Relaxed structures: C2/c Nb2O5(100) on R-3c IrF3(01-12)

1 cell of Nb2O5(100) on 1 of IrF3(01-12), with [010] along [2-1-10]; the film is strained by +0.4% and −3.7% in the plane and +1.1% along its normal. The learned potential PET-MAD placed the film on the substrate, for up to three pairs of terminations. DFT then relaxed up to 6 Å on each side of the interface, with the rest of the substrate held and the rest of the film rigid, and the same atoms of each slab alone.

The interface (36 F, 12 Ir, 12 Nb and 30 O atoms), relaxed in r2SCAN+rVV10:
90
Lattice="4.8882 0 0 0 5.3411 0 0 0 53.76" pbc="T T F"
F 3.962 2.572 6.779
F 0.706 0.537 7.769
F 1.525 3.2 7.791
Ir 4.795 2.254 8.468
Ir 2.336 4.909 8.465
F 3.151 1.306 9.097
F 4.015 3.982 9.101
F 0.826 1.972 10.282
F 1.572 4.66 10.281
F 4.098 0.012 11.44
F 3.241 2.683 11.445
Ir 0 1.739 12.088
Ir 2.449 4.412 12.083
F 1.655 0.795 12.73
F 0.789 3.466 12.73
F 4.023 1.518 13.891
F 3.309 4.189 13.891
F 1.655 2.24 15.052
F 0.789 4.911 15.052
Ir 0 1.301 15.688
Ir 2.444 3.972 15.688
F 3.234 0.362 16.324
F 4.099 3.032 16.324
F 0.865 1.084 17.485
F 1.579 3.755 17.485
F 3.234 1.807 18.646
F 4.099 4.477 18.646
Ir 0 0.867 19.282
Ir 2.444 3.538 19.282
F 0.789 2.599 19.918
F 1.655 5.269 19.918
F 4.023 0.651 21.079
F 3.309 3.321 21.079
F 1.655 1.373 22.24
F 0.789 4.044 22.24
Ir 4.88 0.426 22.886
Ir 2.447 3.103 22.873
F 4.088 2.155 23.535
F 3.234 4.826 23.532
F 0.785 0.139 24.709
F 1.607 2.889 24.671
F 3.251 0.903 25.889
F 4.134 3.588 25.962
Ir 2.443 2.644 26.471
Ir 0.014 5.333 26.596
F 0.756 1.772 27.038
F 1.684 4.37 27.198
F 3.007 2.351 28.343
O 4.455 0.033 28.523
O 0.397 2.556 29.507
Nb 3.875 1.135 29.869
O 2.196 0.118 30.029
Nb 1.518 3.705 30.386
O 2.977 2.736 30.757
O 4.529 0.623 31.628
O 0.676 3.549 32.061
O 2.412 1.47 33.212
O 3.017 4.173 33.235
Nb 4.04 0.287 33.47
Nb 1.456 2.941 33.689
O 4.771 2.072 34.413
O 0.637 4.788 34.445
O 3.098 0.4 35.532
O 2.354 3.068 35.53
Nb 3.881 2.218 36.374
Nb 1.57 4.888 36.372
O 0.558 0.984 36.754
O 0.006 3.654 36.758
O 3.197 1.778 38.104
O 2.255 4.45 38.103
O 0.555 2.568 39.451
O 0.008 5.237 39.452
Nb 3.88 1.331 39.831
Nb 1.572 4.002 39.831
O 2.354 0.478 40.675
O 3.099 3.148 40.675
O 4.798 1.47 41.767
O 0.654 4.143 41.769
Nb 1.452 0.619 42.598
Nb 4.002 3.288 42.598
O 2.405 2.097 42.993
O 3.047 4.766 42.987
O 0.813 0.151 44.338
O 4.636 2.823 44.341
Nb 1.378 0.044 46.133
Nb 4.067 2.716 46.136
O 2.941 1.095 46.192
O 2.5 3.763 46.197
O 0.471 1.496 46.953
O 0.083 4.168 46.954

The strained slab of C2/c Nb2O5(100) alone (12 Nb and 30 O atoms), relaxed in r2SCAN+rVV10:
42
Lattice="4.8882 0 0 0 5.3411 0 0 0 30.72" pbc="T T F"
O 0.523 1.993 6.527
O 0.05 4.664 6.528
Nb 4.091 0.897 7.332
O 2.939 2.41 7.305
Nb 1.373 3.568 7.332
O 2.522 5.081 7.304
O 4.664 0.748 9.132
O 0.8 3.418 9.132
O 2.417 1.47 10.479
O 3.047 4.141 10.48
Nb 4.012 0.281 10.86
Nb 1.451 2.951 10.859
O 4.796 2.096 11.695
O 0.668 4.766 11.695
O 3.104 0.397 12.792
O 2.361 3.065 12.79
Nb 3.887 2.215 13.634
Nb 1.577 4.885 13.632
O 0.564 0.982 14.014
O 0.012 3.652 14.018
O 3.203 1.776 15.364
O 2.262 4.448 15.363
O 0.561 2.566 16.711
O 0.014 5.235 16.712
Nb 3.886 1.328 17.092
Nb 1.578 4 17.091
O 2.36 0.476 17.935
O 3.105 3.146 17.936
O 4.805 1.468 19.027
O 0.66 4.141 19.029
Nb 1.459 0.617 19.858
Nb 4.008 3.286 19.859
O 3.053 4.764 20.248
O 2.411 2.095 20.253
O 0.82 0.149 21.598
O 4.642 2.82 21.601
Nb 1.385 0.042 23.393
Nb 4.073 2.714 23.396
O 2.947 1.092 23.452
O 2.506 3.761 23.457
O 0.477 1.493 24.214
O 0.089 4.166 24.214
